Relaxed surfaces of NdRhO3 (P21/m)

Miller indices refer to the conventional cell with roughly a = 9.0 Å, b = 7.7 Å, c = 5.2 Å, beta = 95.3°. A slab's termination, or an adsorbate's site, needn't be the most stable one. Unless it was free, the lattice is the bulk crystal's, which may come from another functional.

A (100) slab (12 Nd, 36 O and 12 Rh atoms), relaxed in r2SCAN+rVV10:
60
Lattice="5.1741 0 0 0 7.6902 0 0 0 32.8881" pbc="T T F"
O 2.341 3.984 7.906
O 2.341 7.552 7.906
Nd 3.331 1.923 8.452
O 0.198 5.768 8.675
Rh 0.75 3.915 9.022
Rh 0.75 7.621 9.022
O 1.214 1.923 9.209
Nd 3.12 5.768 9.231
O 4.084 0.393 10.124
O 4.084 3.452 10.124
O 1.423 4.203 10.862
O 1.423 7.333 10.862
Nd 0.375 1.923 11.429
O 3.692 5.768 11.566
Rh 3.131 3.861 11.891
Rh 3.131 7.675 11.891
O 2.579 1.923 12.114
Nd 0.673 5.768 12.478
O 4.803 0.389 13.073
O 4.803 3.456 13.073
O 2.202 4.238 13.778
O 2.202 7.297 13.778
Nd 3.331 1.923 14.306
O 5.045 5.768 14.669
Rh 0.459 0.026 14.938
Rh 0.459 3.819 14.938
O 1.156 1.923 15.2
Nd 2.913 5.768 15.471
O 3.925 0.334 16.089
O 3.925 3.511 16.089
O 1.249 4.179 16.8
O 1.249 7.357 16.8
Nd 2.261 1.923 17.417
O 4.018 5.768 17.688
Rh 4.715 3.871 17.95
Rh 4.715 7.664 17.95
O 0.129 1.923 18.219
Nd 1.843 5.768 18.583
O 2.972 0.393 19.11
O 2.972 3.452 19.11
O 0.371 4.234 19.815
O 0.371 7.302 19.815
Nd 4.502 1.923 20.41
O 2.595 5.768 20.774
Rh 2.044 0.016 20.997
Rh 2.044 3.829 20.997
O 1.483 1.923 21.323
Nd 4.799 5.768 21.459
O 3.751 0.358 22.027
O 3.751 3.487 22.027
O 1.09 4.238 22.764
O 1.09 7.297 22.764
Nd 2.054 1.923 23.657
O 3.96 5.768 23.679
Rh 4.425 0.07 23.866
Rh 4.425 3.775 23.866
O 4.976 1.923 24.213
Nd 1.843 5.768 24.436
O 2.833 0.139 24.982
O 2.833 3.706 24.982

A (10-1) slab (18 Nd, 54 O and 18 Rh atoms), relaxed in r2SCAN+rVV10:
90
Lattice="7.6902 0 0 0 9.937 0 0 0 29.4744" pbc="T T F"
Nd 1.923 5.6 8.076
O 3.986 8.483 8.423
O 7.549 8.483 8.423
O 5.768 2.748 8.522
Nd 5.768 0.094 8.558
O 4.113 5.386 8.879
O 7.422 5.386 8.879
O 0.218 1.301 9.102
O 3.627 1.301 9.102
Rh 3.961 3.282 9.08
Rh 7.574 3.282 9.08
Nd 1.923 9.552 9.185
O 1.923 3.804 9.373
O 1.923 7.179 9.528
Rh 3.876 7.221 9.991
Rh 7.659 7.221 9.991
O 5.768 7.331 10.596
O 5.768 0.516 10.728
Nd 5.768 5.008 10.696
Rh 0.019 0.994 11.126
Rh 3.826 0.994 11.126
O 4.165 3.021 11.055
O 7.37 3.021 11.055
O 0.417 8.916 11.096
O 3.428 8.916 11.096
O 1.923 1.542 11.595
O 0.355 5.812 11.63
O 3.49 5.812 11.63
Nd 1.923 4.009 11.7
Nd 1.923 7.623 12.417
Nd 5.768 8.796 12.37
Nd 5.768 2.543 13.112
O 5.768 4.978 13.104
O 4.225 0.682 13.182
O 7.31 0.682 13.182
O 0.343 3.472 13.739
O 3.502 3.472 13.739
Rh 3.881 5.489 13.679
Rh 7.655 5.489 13.679
O 4.248 7.54 13.651
O 7.287 7.54 13.651
Nd 1.923 1.603 13.96
O 1.923 5.966 14.093
O 1.923 9.211 14.113
Rh 0 9.274 14.737
Rh 3.845 9.274 14.737
O 5.768 2.644 15.381
O 5.768 9.336 15.362
Nd 5.768 7.007 15.515
O 4.188 5.138 15.736
O 7.347 5.138 15.736
O 0.403 1.071 15.823
O 3.442 1.071 15.823
Rh 0.036 3.121 15.795
Rh 3.809 3.121 15.795
O 0.38 7.928 16.292
O 3.465 7.928 16.292
O 1.923 3.632 16.371
Nd 1.923 6.067 16.362
Nd 5.768 0.987 17.058
Nd 1.923 9.751 17.104
O 4.2 2.798 17.844
O 7.335 2.798 17.844
Nd 5.768 4.601 17.774
O 5.768 7.068 17.879
Rh 3.864 7.616 18.349
Rh 7.671 7.616 18.349
O 0.32 5.589 18.419
O 3.525 5.589 18.419
O 4.262 9.631 18.379
O 7.273 9.631 18.379
O 1.923 8.094 18.747
Nd 1.923 3.602 18.779
O 1.923 1.279 18.878
Rh 0.031 1.39 19.483
Rh 3.814 1.39 19.483
O 5.768 1.431 19.946
O 5.768 4.806 20.101
Nd 5.768 8.995 20.289
Rh 0.116 5.328 20.395
Rh 3.729 5.328 20.395
O 4.063 7.309 20.372
O 7.472 7.309 20.372
O 0.268 3.225 20.596
O 3.577 3.225 20.596
Nd 1.923 8.516 20.917
O 1.923 5.862 20.952
O 0.141 0.127 21.051
O 3.704 0.127 21.051
Nd 5.768 3.01 21.399

A (20-1) slab (18 Nd, 54 O and 18 Rh atoms), relaxed in r2SCAN+rVV10:
90
Lattice="7.6902 0 0 0 12.9728 0 0 0 26.839" pbc="T T F"
Nd 5.768 6.527 8.023
O 0.364 7.585 8.252
O 3.481 7.585 8.252
Nd 1.923 9.522 8.409
O 4.266 4.923 8.826
O 7.269 4.923 8.826
Nd 1.923 5.942 9.032
O 5.768 2.46 9.118
O 1.923 11.728 9.176
O 4.101 9.973 9.375
O 7.435 9.973 9.375
Rh 3.918 3.027 9.519
Rh 7.618 3.027 9.519
O 1.923 3.694 9.723
Rh 0.073 11.983 9.834
Rh 3.772 11.983 9.834
O 5.768 7.437 10.036
O 0.282 1.055 10.176
O 3.563 1.055 10.176
Rh 0.012 8.087 10.272
Rh 3.833 8.087 10.272
O 5.768 12.251 10.263
O 1.923 8.705 10.496
Nd 5.768 5.126 10.916
O 0.367 6.264 11.128
O 3.478 6.264 11.128
Nd 5.768 10.152 11.144
Nd 5.768 1.326 11.206
O 4.193 3.429 11.483
O 7.342 3.429 11.483
Nd 1.923 0.481 11.706
O 0.396 11.345 11.718
O 3.45 11.345 11.718
Nd 1.923 4.575 11.942
O 4.162 8.565 12.274
O 7.373 8.565 12.274
Nd 1.923 9.706 12.603
O 1.923 2.453 12.914
O 4.27 0.795 13.01
O 7.265 0.795 13.01
O 5.768 6.13 12.969
Rh 0.059 6.703 13.127
Rh 3.786 6.703 13.127
Rh 0 2.795 13.419
Rh 3.845 2.795 13.419
O 5.768 11.151 13.371
O 1.923 7.411 13.468
Rh 3.904 11.859 13.712
Rh 7.631 11.859 13.712
O 0.425 4.794 13.829
O 3.42 4.794 13.829
O 5.768 3.136 13.925
O 1.923 12.433 13.87
Nd 5.768 8.857 14.236
O 0.317 9.998 14.565
O 3.528 9.998 14.565
Nd 5.768 1.015 14.897
Nd 5.768 5.108 15.133
O 4.241 7.218 15.12
O 7.295 7.218 15.12
O 0.348 2.161 15.356
O 3.497 2.161 15.356
Nd 1.923 4.264 15.633
Nd 1.923 8.41 15.695
O 4.212 12.298 15.711
O 7.323 12.298 15.711
Nd 1.923 0.464 15.923
O 5.768 9.857 16.343
O 1.923 6.311 16.576
Rh 3.857 10.476 16.567
Rh 7.678 10.476 16.567
O 4.127 4.535 16.663
O 7.408 4.535 16.663
O 1.923 11.126 16.803
Rh 3.918 6.579 17.005
Rh 7.617 6.579 17.005
O 5.768 1.896 17.116
Rh 0.073 2.562 17.32
Rh 3.772 2.562 17.32
O 0.255 8.589 17.464
O 3.59 8.589 17.464
O 1.923 3.13 17.721
O 5.768 6.834 17.663
Nd 5.768 12.62 17.807
O 0.421 0.666 18.013
O 3.424 0.666 18.013
Nd 5.768 9.04 18.43
O 4.21 10.977 18.587
O 7.326 10.977 18.587
Nd 1.923 12.036 18.816

A (11-1) slab (18 Nd, 54 O and 18 Rh atoms), relaxed in r2SCAN+rVV10 with the first 31 atoms held:
90
Lattice="9.2688 0 0 -2.3077 9.6653 0 0 0 28.4587" pbc="T T F"
Rh 2.036 5.594 12.223
Nd 0.34 1.952 12.619
O -1.358 9.227 12.556
O 5.414 7.759 12.672
O 0.748 7.072 12.927
O 5.837 4.716 13.098
Rh 0.6 9.144 13.095
O 2.771 1.525 13.24
Rh 6.608 2.793 13.322
Nd -0.91 5.405 13.295
O 1.219 4.041 13.384
O 7.354 0.893 13.561
O 3.309 5.964 13.742
O 2.547 9.117 13.757
Nd 3.76 3.682 13.893
Rh 5.227 6.356 14.229
Nd 6.694 9.03 14.566
O 7.906 3.595 14.702
O 7.144 6.748 14.716
O 5.407 2.154 14.898
Rh 6.153 0.254 15.136
O -0.035 8.671 15.074
O 0.722 1.522 15.219
Nd 2.094 7.307 15.164
Rh 0.584 3.568 15.363
O 4.616 7.996 15.36
O 0.437 5.64 15.532
Nd 3.153 1.095 15.84
O 5.039 4.953 15.787
O 2.542 3.485 15.903
Rh -0.852 7.118 16.236
O 1.716 1.867 8.043
O 1.528 7.795 8.67
Nd 3.326 0.426 8.801
O 3.576 5.761 9.029
O -0.485 3.116 9.107
Nd 2.222 3.931 9.182
Rh 3.402 7.671 9.31
O 5.663 0.044 9.354
Rh 0.411 1.321 9.448
O 4.146 2.496 9.476
O 6.364 4.41 9.532
O -1.215 9.101 9.655
Nd 6.557 2.184 9.751
O 5.36 7.742 9.777
Rh -1.104 4.634 10.238
O 0.826 5.182 10.647
Nd 0.307 7.494 10.604
O 1.572 2.236 10.735
O 8.293 0.662 10.912
Nd 5.115 5.692 10.911
Rh 6.713 8.407 11.103
O 3.611 0.012 11.248
O 2.809 7.189 11.159
O 7.525 6.441 11.263
Rh 3.494 2.042 11.367
O 3.35 4.139 11.512
O 7.955 3.413 11.821
Nd 3.797 9.283 11.82
O 5.468 2.01 11.853
O 7.293 1.042 16.589
Nd 6.671 3.397 16.618
O 2.575 9.339 16.644
O 7.08 8.547 16.959
Rh -0.018 0.979 17.089
O -0.14 3.02 17.215
O 2.912 6.227 17.204
Nd 5.404 6.888 17.238
O 7.525 5.562 17.332
Rh 3.654 4.277 17.407
O 4.435 2.36 17.587
O 1.902 0.737 17.731
Nd 0.814 5.21 17.902
O 0.305 7.507 17.874
Rh 2.24 7.89 18.388
Nd 6.1 0.794 18.613
O 2.331 3.553 18.829
O 4.89 4.947 18.904
O 8.531 0.478 18.957
Rh 3.037 1.65 19.041
O 4.078 8.149 18.999
O 7.013 2.914 19.092
Rh 6.93 4.936 19.212
Nd -1.123 8.732 19.286
O 1.676 9.534 19.434
Nd 0.094 2.55 19.632
O 6.526 6.902 19.58
O -0.432 4.836 19.793
Rh 4.521 6.562 19.901
O 1.683 1.063 20.4

A (011) slab (18 Nd, 54 O and 18 Rh atoms), relaxed in r2SCAN+rVV10 with the first 35 atoms held:
90
Lattice="9.0959 0 0 -0.5916 9.2499 0 0 0 28.8031" pbc="T T F"
Rh 1.551 3.013 12.049
O 7.732 5.355 12.033
Rh 4.252 7.822 12.265
O 1.364 1.039 12.496
Rh 7.545 3.381 12.48
O 4.511 5.917 12.875
O 2.297 7.885 13.041
O 7.353 1.417 13.062
O 3.322 3.274 13.116
Nd 0.709 6.099 13.147
Nd 5.083 1.726 13.524
O 0.207 3.63 13.515
O 8.297 8.261 13.523
Nd 6.591 6.501 13.749
O 6.208 3.931 14.046
O 5.182 8.493 14.004
Rh 0.96 9.121 14.149
Rh 4.252 4.625 14.402
Rh 7.545 0.129 14.654
O 3.322 0.757 14.799
O 2.297 5.318 14.757
Nd 1.913 2.749 15.054
O 0.207 0.989 15.28
O 8.297 5.619 15.289
Nd 3.422 7.524 15.279
Nd 7.795 3.151 15.657
O 5.182 5.976 15.687
O 1.151 7.833 15.741
O 6.208 1.365 15.762
O 3.993 3.333 15.928
Rh 0.96 5.869 16.323
O 7.14 8.211 16.307
Rh 4.252 1.428 16.538
O 0.772 3.895 16.77
Rh 6.953 6.237 16.754
O 8.449 2.427 7.956
Rh 4.228 4.699 8.322
O 2.392 5.13 8.366
Rh 8.231 0.463 8.477
O 4.996 2.978 8.481
O 7.372 7.764 8.709
O 4.015 0.312 8.95
Nd 1.239 3.034 8.971
O -0.252 5.264 9.261
Nd 5.067 7.974 9.295
O 0.814 0.704 9.415
Nd 7.139 3.571 9.428
O 5.756 5.551 9.525
O 6.723 0.936 9.743
Rh 1.441 6.065 9.838
Rh 4.861 1.738 10.052
Rh 7.536 6.476 10.294
O 2.907 2.456 10.494
O 3.303 7.023 10.513
Nd 1.944 9.084 10.712
O 8.884 2.764 11.006
O 0.207 7.313 10.989
Nd 4.073 4.63 11.12
Nd 8.406 0.257 11.429
O 5.81 3.11 11.386
O 6.182 7.723 11.409
O 1.771 4.959 11.464
O 4.615 0.482 11.631
O 3.867 8.811 17.142
O 6.635 4.292 17.247
O 2.334 1.458 17.317
Nd 0.108 8.968 17.336
O 2.636 6.088 17.426
O 8.236 1.826 17.715
O -0.348 6.504 17.699
Nd 6.536 0.172 18.146
Nd 4.35 4.564 18.09
O 5.602 6.91 18.241
O 5.127 2.164 18.321
Rh 0.895 2.671 18.407
Rh 3.523 7.515 18.647
Rh 7.045 3.228 18.832
O 1.677 8.185 19.147
O 2.497 3.529 19.239
O 8.771 3.809 19.42
Nd 1.179 5.697 19.44
Nd 3.3 1.163 19.494
O 0.894 1.191 19.747
O 5.996 4.51 19.874
O 4.37 8.794 19.903
O 3.542 6.101 20.01
Rh -0.285 8.659 20.167
O 6.936 8.924 20.257
Nd 5.957 6.751 20.453
O 8.507 6.84 20.586

A (50-1) slab (36 Nd, 108 O and 36 Rh atoms), relaxed in r2SCAN+rVV10 with the first 84 atoms held:
180
Lattice="7.6902 0 0 0 26.4234 0 0 0 28.0976" pbc="T T F"
Nd 5.768 7.278 11.539
O 1.923 15.309 11.545
O 5.768 13.924 11.604
Rh 3.878 14.673 11.59
Rh 7.657 14.673 11.59
O 0.379 18.282 11.685
O 3.466 18.282 11.685
Nd 5.768 17.044 11.784
O 5.768 23.412 11.774
Nd 5.768 25.714 11.813
O 4.254 20.95 11.877
O 7.281 20.95 11.877
O 0.409 3.36 12.682
O 3.436 3.36 12.682
Nd 1.923 25.02 12.746
O 1.923 0.899 12.784
Nd 1.923 7.267 12.775
O 4.224 6.029 12.873
O 7.311 6.029 12.873
O 5.768 9.002 13.014
Rh 0.033 9.638 12.969
Rh 3.812 9.638 12.969
O 1.923 10.387 12.955
Nd 1.923 17.032 13.019
O 0.334 13.293 13.068
O 3.511 13.293 13.068
Rh 0 1.375 13.164
Rh 3.845 1.375 13.164
Nd 5.768 12.14 13.309
O 4.179 15.879 13.26
O 7.356 15.879 13.26
O 1.923 20.171 13.314
O 5.768 18.786 13.373
Rh 3.878 19.535 13.359
Rh 7.657 19.535 13.359
O 5.768 1.85 13.544
O 0.379 23.144 13.455
O 3.466 23.144 13.455
Nd 5.768 4.153 13.582
Nd 5.768 21.906 13.554
O 4.254 25.813 13.646
O 7.281 25.813 13.646
Nd 1.923 3.459 14.516
O 0.409 8.222 14.452
O 3.436 8.222 14.452
Nd 1.923 12.129 14.544
O 1.923 5.761 14.554
O 4.224 10.891 14.643
O 7.311 10.891 14.643
Rh 0.033 14.5 14.738
Rh 3.812 14.5 14.738
O 1.923 15.249 14.725
O 5.768 13.864 14.784
O 0.334 18.155 14.838
O 3.511 18.155 14.838
Nd 1.923 21.895 14.789
Rh 0 6.237 14.933
Rh 3.845 6.237 14.933
O 4.179 20.742 15.029
O 7.356 20.742 15.029
Nd 5.768 17.002 15.078
O 5.768 23.648 15.142
Rh 3.878 24.397 15.129
Rh 7.657 24.397 15.129
O 1.923 25.033 15.083
O 0.379 1.582 15.224
O 3.466 1.582 15.224
Nd 5.768 0.345 15.323
O 5.768 6.713 15.313
O 4.254 4.251 15.415
O 7.281 4.251 15.415
Nd 5.768 9.015 15.351
O 0.409 13.084 16.221
O 3.436 13.084 16.221
Nd 1.923 8.321 16.285
O 1.923 10.623 16.323
Nd 1.923 16.991 16.313
O 4.224 15.753 16.412
O 7.311 15.753 16.412
Rh 0.033 19.362 16.508
Rh 3.812 19.362 16.508
O 1.923 20.111 16.494
Nd 1.923 0.333 16.558
O 5.768 18.726 16.553
O 0.195 25.047 7.903
O 3.65 25.047 7.903
Nd 5.768 23.986 8.173
Nd 1.923 23.898 9.007
O 0.188 19.921 9.199
O 3.657 19.921 9.199
Nd 1.923 15.292 9.338
O 1.923 17.628 9.257
O 1.923 0.425 9.385
O 4.249 22.704 9.403
O 7.287 22.704 9.403
O 5.768 25.807 9.438
O 5.768 9.863 9.486
Rh 0.092 26.202 9.478
Rh 3.753 26.202 9.478
O 0.181 3.511 9.679
O 3.664 3.511 9.679
O 1.923 10.225 9.651
Rh 0.055 18.065 9.741
Rh 3.79 18.065 9.741
Nd 5.768 2.433 9.863
Nd 5.768 12.431 9.943
O 0.319 13.406 9.936
O 3.526 13.406 9.936
Rh 0.022 9.904 9.969
Rh 3.823 9.904 9.969
O 5.768 18.488 10.035
Nd 5.768 20.803 9.954
O 4.13 16.033 10.082
O 7.406 16.033 10.082
Nd 1.923 2.319 10.737
Nd 1.923 20.187 10.781
O 1.923 22.503 10.888
O 0.387 24.893 10.952
O 3.458 24.893 10.952
O 4.236 1.112 11.151
O 7.299 1.112 11.151
O 5.768 4.231 11.218
Rh 0.111 4.688 11.237
Rh 3.734 4.688 11.237
O 1.923 5.394 11.234
Nd 1.923 12.13 11.176
O 0.222 8.414 11.362
O 3.623 8.414 11.362
Rh 3.86 22.929 11.365
Rh 7.675 22.929 11.365
O 4.227 11.085 11.532
O 7.308 11.085 11.532
O 0.382 22.949 16.566
O 3.463 22.949 16.566
Rh 0.015 11.106 16.733
Rh 3.83 11.106 16.733
O 4.067 25.621 16.736
O 7.468 25.621 16.736
O 5.768 2.217 16.864
Rh 3.956 2.924 16.861
Rh 7.579 2.924 16.861
O 1.923 3.381 16.88
O 0.391 6.499 16.946
O 3.454 6.499 16.946
Nd 5.768 21.905 16.922
O 4.232 9.142 17.145
O 7.304 9.142 17.145
O 5.768 11.531 17.209
Nd 5.768 13.848 17.316
Nd 5.768 5.293 17.36
O 0.285 18.001 18.016
O 3.56 18.001 18.016
Nd 1.923 13.232 18.144
O 1.923 15.547 18.063
Rh 3.867 24.13 18.128
Rh 7.668 24.13 18.128
Nd 1.923 5.178 18.234
O 4.164 20.629 18.161
O 7.371 20.629 18.161
Nd 1.923 21.604 18.155
O 4.026 4.101 18.419
O 7.509 4.101 18.419
Rh 3.9 15.97 18.357
Rh 7.635 15.97 18.357
O 5.768 23.81 18.446
Rh 3.937 7.832 18.62
Rh 7.598 7.832 18.62
O 1.923 24.172 18.611
O 5.768 7.187 18.713
O 1.923 8.227 18.66
O 0.404 11.331 18.695
O 3.441 11.331 18.695
O 5.768 16.407 18.841
Nd 5.768 18.743 18.76
O 4.034 14.114 18.899
O 7.502 14.114 18.899
Nd 5.768 10.137 19.091
Nd 1.923 10.048 19.925
O 4.04 8.988 20.195
O 7.495 8.988 20.195

A (121) slab (24 Nd, 72 O and 24 Rh atoms), relaxed in r2SCAN+rVV10:
120
Lattice="10.9667 0 0 5.1031 11.4822 0 0 0 26.6065" pbc="T T F"
O 1.303 0.978 7.767
O 8.53 3.024 7.905
O 5.861 7.094 8.036
O 13.467 9.108 8.083
O 8.441 10.149 8.086
O 4.465 1.455 8.25
O 11.4 3.927 8.519
O 11.457 10.832 8.541
Nd 10.299 1.739 8.659
Rh 6.65 10.751 8.664
Nd 6.632 1.89 8.771
Rh 9.45 4.566 8.788
Nd 2.692 2.441 9.049
Rh 5.64 5.394 9.042
Nd 8.058 7.836 8.981
Rh 13.453 10.8 9.043
O 3.442 4.721 9.115
O 7.651 5.536 9.17
Nd 4.357 8.288 9.231
O 15.527 10.811 9.334
Rh 12.457 5.417 9.363
Nd 11.622 8.469 9.426
Rh 9.595 11.209 9.357
O 10.525 6.283 9.451
O 6.492 9.062 9.967
O 2.555 0.134 10.104
O 8.383 1.171 10.145
O 5.89 3.6 10.155
O 13.525 7.065 10.201
O 9.635 9.368 10.289
O 9.348 4.074 10.682
O 12.998 9.884 10.738
O 5.555 0.813 10.833
O 11.341 1.869 10.802
O 5.491 6.384 10.769
O 12.327 4.738 11.218
O 3.419 2.572 11.336
O 8.416 7.18 11.348
Rh 9.461 2.243 11.539
Nd 7.3 4.926 11.53
Nd 3.665 5.069 11.549
Nd 5.576 10.933 11.583
Rh 6.514 7.934 11.671
O 4.571 8.776 11.813
Rh 5.474 2.583 11.879
O 11.46 7.842 11.912
Rh 13.526 8.307 11.863
Nd 10.445 5.712 12.062
Nd 7.313 0.061 12.217
Rh 1.494 2.91 12.16
Rh 9.513 8.691 12.197
Nd 3.669 0.137 12.256
O 7.517 2.559 12.392
O 9.594 0.461 12.53
O 7.608 9.438 12.531
O 10.557 3.276 12.936
O 5.43 4.375 12.992
O 3.041 6.749 13.049
O 1.676 1.12 13.063
O 10.61 10.236 13.065
O 6.359 7.196 13.543
O 13.494 9.563 13.542
O 4.994 1.567 13.558
O 2.604 3.942 13.615
O 8.444 5.041 13.671
O 9.408 7.855 14.077
O 5.53 10.36 14.075
O 11.484 5.758 14.215
Rh 6.54 5.407 14.447
Nd 4.366 8.179 14.35
Nd 11.689 8.255 14.39
Rh 14.592 11.107 14.41
Nd 8.556 2.604 14.544
Rh 5.475 0.009 14.743
O 7.542 0.475 14.695
Rh 2.561 5.734 14.727
O 8.567 11.022 14.793
Rh 1.521 0.382 14.936
Nd 7.562 8.866 15.023
Nd 4.37 3.247 15.058
Nd 11.702 3.39 15.077
Rh 9.54 6.073 15.068
O 10.585 1.136 15.259
O 4.616 5.744 15.271
O 6.675 3.578 15.389
O 2.544 1.932 15.838
O 7.661 6.447 15.805
O 13.446 7.504 15.774
O 9.653 4.242 15.925
O 11.107 9.914 15.868
O 14.469 10.431 16.317
O 5.477 1.251 16.405
O 2.145 4.717 16.452
O 10.618 7.145 16.461
O 5.48 8.182 16.502
O 6.646 10.736 16.639
O 8.477 2.034 17.156
Rh 6.544 2.899 17.244
Rh 14.509 8.59 17.25
Nd 12.482 11.33 17.18
O 8.577 8.988 17.272
Nd 3.678 0.028 17.376
O 11.35 2.78 17.436
O 4.593 3.595 17.491
Nd 10.943 0.481 17.626
Rh 2.395 2.923 17.564
Nd 5.343 5.875 17.557
Rh 10.651 8.999 17.564
Rh 9.551 3.751 17.819
Nd 12.369 6.426 17.835
Nd 8.702 6.577 17.947
Rh 6.488 9.047 17.942
O 7.602 4.389 18.087
O 12.648 8.967 18.066
O 3.57 6.861 18.356
O 4.697 9.65 18.52
O 10.637 10.69 18.524
O 2.174 1.223 18.571
O 10.472 5.292 18.701
O 6.732 7.338 18.839

A (100) slab (18 Nd, 54 O and 18 Rh atoms), relaxed in r2SCAN+rVV10 with the first 36 atoms held:
90
Lattice="5.1741 0 0 0 7.6902 0 0 0 41.9243" pbc="T T F"
Nd 2.925 5.768 15.472
O 3.926 0.334 16.092
O 3.926 3.511 16.092
O 1.248 4.179 16.796
O 1.248 7.356 16.796
Nd 2.249 1.923 17.417
O 4.018 5.768 17.684
Rh 4.717 3.878 17.953
Rh 4.717 7.657 17.953
O 0.125 1.923 18.213
Nd 1.838 5.768 18.581
O 2.967 0.379 19.097
O 2.967 3.466 19.097
O 0.366 4.254 19.83
O 0.366 7.281 19.83
Nd 4.487 1.923 20.405
O 2.644 5.768 20.768
Rh 2.067 0 20.962
Rh 2.067 3.845 20.962
O 1.49 1.923 21.156
Nd 4.821 5.768 21.519
O 3.768 0.409 22.094
O 3.768 3.436 22.094
O 1.167 4.224 22.827
O 1.167 7.311 22.827
Nd 2.296 1.923 23.343
O 4.009 5.768 23.711
Rh 4.591 0.033 23.971
Rh 4.591 3.812 23.971
O 0.116 1.923 24.24
Nd 1.885 5.768 24.508
O 2.886 0.334 25.128
O 2.886 3.511 25.128
O 0.208 4.179 25.832
O 0.208 7.356 25.832
Nd 1.209 1.923 26.453
O 2.348 3.984 7.906
O 2.348 7.552 7.906
Nd 3.338 1.923 8.452
O 0.205 5.768 8.674
Rh 0.757 3.915 9.022
Rh 0.757 7.62 9.022
O 1.221 1.923 9.209
Nd 3.126 5.768 9.23
O 4.09 0.393 10.124
O 4.09 3.452 10.124
O 1.428 4.203 10.861
O 1.428 7.332 10.861
Nd 0.381 1.923 11.429
O 3.697 5.768 11.566
Rh 3.135 3.861 11.891
Rh 3.135 7.675 11.891
O 2.584 1.923 12.115
Nd 0.679 5.768 12.477
O 4.807 0.389 13.071
O 4.807 3.456 13.071
O 2.206 4.237 13.779
O 2.206 7.298 13.779
Nd 3.336 1.923 14.307
O 5.051 5.768 14.667
Rh 0.462 0.026 14.937
Rh 0.462 3.819 14.937
O 1.159 1.923 15.198
O 2.975 5.768 26.727
Rh 3.672 3.871 26.987
Rh 3.672 7.664 26.987
O 4.257 1.923 27.258
Nd 0.798 5.768 27.617
O 1.928 0.392 28.145
O 1.928 3.453 28.145
O 4.501 4.234 28.853
O 4.501 7.301 28.853
Nd 3.455 1.923 29.447
O 1.55 5.768 29.809
Rh 0.999 0.015 30.034
Rh 0.999 3.83 30.034
O 0.437 1.923 30.358
Nd 3.753 5.768 30.495
O 2.706 0.358 31.064
O 2.706 3.487 31.064
O 0.044 4.238 31.801
O 0.044 7.297 31.801
Nd 1.008 1.923 32.694
O 2.913 5.768 32.716
Rh 3.377 0.07 32.902
Rh 3.377 3.775 32.902
O 3.929 1.923 33.25
Nd 0.796 5.768 33.472
O 1.786 0.139 34.019
O 1.786 3.707 34.019
